Relaxed point defects in MnWIr2 (P4/mmm)

Each is one defect in a periodic cell, named by the atoms that it adds and removes. Nearby atoms may have rearranged, and its site needn't be the most stable one. Unless it was free, the lattice is the bulk crystal's, which may come from another functional.

One W vacancy (Ir32Mn16W15, net moment 1.7 μB), relaxed in r2SCAN:
63
Lattice="-5.5888 -5.5888 7.3967 -5.5888 5.5888 7.3967 -22.3553 0 14.7934" pbc="T T T"
W -5.589 0 3.698
Ir -6.983 -1.396 5.556
Ir -6.983 1.396 5.556
Mn -8.383 -2.794 7.397
Mn -5.589 -2.794 7.396
Mn -8.383 0 7.398
Mn -5.589 0 7.397
Mn -8.383 2.794 7.397
Mn -5.589 2.794 7.396
Ir -9.781 -1.397 9.236
Ir -6.985 -1.394 9.237
Ir -9.781 1.397 9.236
Ir -6.985 1.394 9.237
W -11.178 -2.793 11.095
W -16.766 0 11.095
W -13.971 0 11.095
W -11.178 0 11.095
W -8.384 0 11.095
W -11.178 2.793 11.095
Ir -18.163 -1.394 12.953
Ir -15.37 -1.394 12.953
Ir -12.574 -1.397 12.954
Ir -18.163 1.394 12.953
Ir -15.37 1.394 12.953
Ir -12.574 1.397 12.954
Mn -19.561 -2.794 14.793
Mn -16.766 -2.794 14.794
Mn -22.355 0 14.81
Mn -19.561 0 14.792
Mn -16.766 0 14.793
Mn -13.972 0 14.792
Mn -19.561 2.794 14.793
Mn -16.766 2.794 14.794
Ir -18.163 -4.192 16.633
Ir -23.734 -1.379 16.647
Ir -20.976 -1.379 16.647
Ir -18.161 -1.396 16.634
Ir -15.372 -1.396 16.634
Ir -23.734 1.379 16.647
Ir -20.976 1.379 16.647
Ir -18.161 1.396 16.634
Ir -15.372 1.396 16.634
Ir -18.163 4.192 16.633
W -25.148 -2.793 18.492
W -22.355 -2.762 18.492
W -19.563 -2.793 18.492
W -25.118 0 18.492
W -19.593 0 18.492
W -25.148 2.793 18.492
W -22.355 2.762 18.492
W -19.563 2.793 18.492
Ir -26.55 -1.396 20.35
Ir -23.734 -1.379 20.337
Ir -20.976 -1.379 20.337
Ir -26.55 1.396 20.35
Ir -23.734 1.379 20.337
Ir -20.976 1.379 20.337
Ir -26.547 -4.192 20.35
Ir -26.547 4.192 20.35
Mn -25.15 0 22.191
Mn -22.355 0 22.174
Ir -26.548 -1.394 24.031
Ir -26.548 1.394 24.031

One Mn vacancy (Ir32Mn15W16, net moment 4.6 μB), relaxed in r2SCAN:
63
Lattice="-5.5888 -5.5888 7.3967 -5.5888 5.5888 7.3967 -22.3553 0 14.7934" pbc="T T T"
W -2.794 -2.794 3.698
W -5.589 0 3.698
W -2.794 2.794 3.698
Ir -6.981 -1.397 5.566
Ir -6.981 1.397 5.566
Mn -5.589 -2.853 7.397
Mn -8.375 -2.803 7.397
Mn -11.178 0 7.397
Mn -8.383 0 7.397
Mn -5.589 0 7.397
Mn -8.375 2.803 7.397
Mn -5.589 2.853 7.397
Ir -9.78 -1.398 9.229
Ir -6.981 -1.397 9.227
Ir -9.78 1.398 9.229
Ir -6.981 1.397 9.227
W -13.972 -2.794 11.095
W -11.178 -2.801 11.084
W -16.766 0 11.095
W -13.978 0 11.084
W -11.178 0 11.113
W -8.377 0 11.084
W -13.972 2.794 11.095
W -11.178 2.801 11.084
Ir -12.572 -1.394 12.945
Ir -9.784 -1.394 12.945
Ir -12.572 1.394 12.945
Ir -9.784 1.394 12.945
Ir -15.369 -4.191 12.961
Ir -18.164 -1.392 12.963
Ir -15.369 -1.392 12.963
Ir -18.164 1.392 12.963
Ir -15.369 1.392 12.963
Ir -15.369 4.191 12.961
Mn -19.569 -2.786 14.793
Mn -16.766 -2.794 14.793
Mn -19.619 0 14.793
Mn -16.766 0 14.793
Mn -13.914 0 14.793
Mn -19.569 2.786 14.793
Mn -16.766 2.794 14.793
Ir -18.164 -4.191 16.626
Ir -23.749 -1.394 16.642
Ir -20.961 -1.394 16.642
Ir -18.164 -1.392 16.624
Ir -15.369 -1.392 16.624
Ir -23.749 1.394 16.642
Ir -20.961 1.394 16.642
Ir -18.164 1.392 16.624
Ir -15.369 1.392 16.624
Ir -18.164 4.191 16.626
W -22.355 -2.801 18.503
W -25.156 0 18.503
W -22.355 0 18.474
W -19.555 0 18.503
W -22.355 2.801 18.503
Ir -26.552 -1.397 20.36
Ir -23.753 -1.398 20.357
Ir -26.552 1.397 20.36
Ir -23.753 1.398 20.357
Mn -25.15 0 22.19
Ir -26.552 -1.397 24.021
Ir -26.552 1.397 24.021

One Ir vacancy (Ir31Mn16W16), relaxed in r2SCAN:
63
Lattice="-5.5888 -5.5888 7.3967 -5.5888 5.5888 7.3967 -22.3553 0 14.7934" pbc="T T T"
W -5.565 -0.01 3.697
W -2.818 -0.01 3.697
Mn -8.403 0.02 7.369
Mn -5.602 -0.002 7.381
Mn -5.602 2.797 7.381
Ir -6.992 -4.192 9.237
Ir -9.78 -1.39 9.22
Ir -6.984 -1.399 9.213
Ir -9.78 1.397 9.23
Ir -6.993 1.397 9.22
Ir -6.984 4.193 9.213
W -11.154 -2.785 11.093
W -8.407 -2.785 11.093
W -13.963 0.024 11.093
W -11.173 0.004 11.093
W -8.388 0.004 11.093
W -13.962 2.771 11.093
W -11.173 2.79 11.093
W -8.388 2.79 11.093
Ir -12.581 -4.192 12.928
Ir -15.369 -1.403 12.928
Ir -12.584 -1.406 12.932
Ir -12.584 4.2 12.932
Ir -18.169 1.397 12.972
Ir -15.369 1.397 12.962
Ir -12.569 1.397 12.972
Mn -16.747 -2.814 14.766
Mn -13.992 -2.814 14.766
Mn -22.331 0.024 14.841
Mn -19.585 0.024 14.841
Mn -16.769 -0.013 14.778
Mn -13.97 -0.013 14.778
Mn -19.585 2.77 14.841
Mn -16.769 2.807 14.778
Mn -13.97 2.807 14.778
Ir -18.156 -4.192 16.617
Ir -20.958 -1.403 16.634
Ir -18.165 -1.396 16.61
Ir -15.369 -1.405 16.617
Ir -18.158 1.397 16.634
Ir -15.369 1.397 16.618
Ir -18.165 4.19 16.61
W -19.537 -0.024 18.449
W -22.379 2.818 18.449
W -22.365 -5.565 18.49
W -22.365 -2.818 18.49
W -22.379 -0.024 18.45
W -19.537 2.818 18.45
Ir -20.958 1.397 20.22
Ir -23.744 -1.389 20.329
Ir -20.958 -1.392 20.325
Ir -23.747 1.397 20.325
Ir -23.744 4.183 20.329
Ir -26.547 -4.192 20.374
Ir -26.547 -1.403 20.369
Ir -26.547 1.397 20.359
Ir -26.547 4.197 20.369
Mn -27.92 -2.819 22.238
Mn -25.137 -0.002 22.174
Mn -22.336 0.02 22.163
Mn -25.137 2.797 22.174
Ir -26.547 -1.391 24.03
Ir -26.547 1.397 24.014
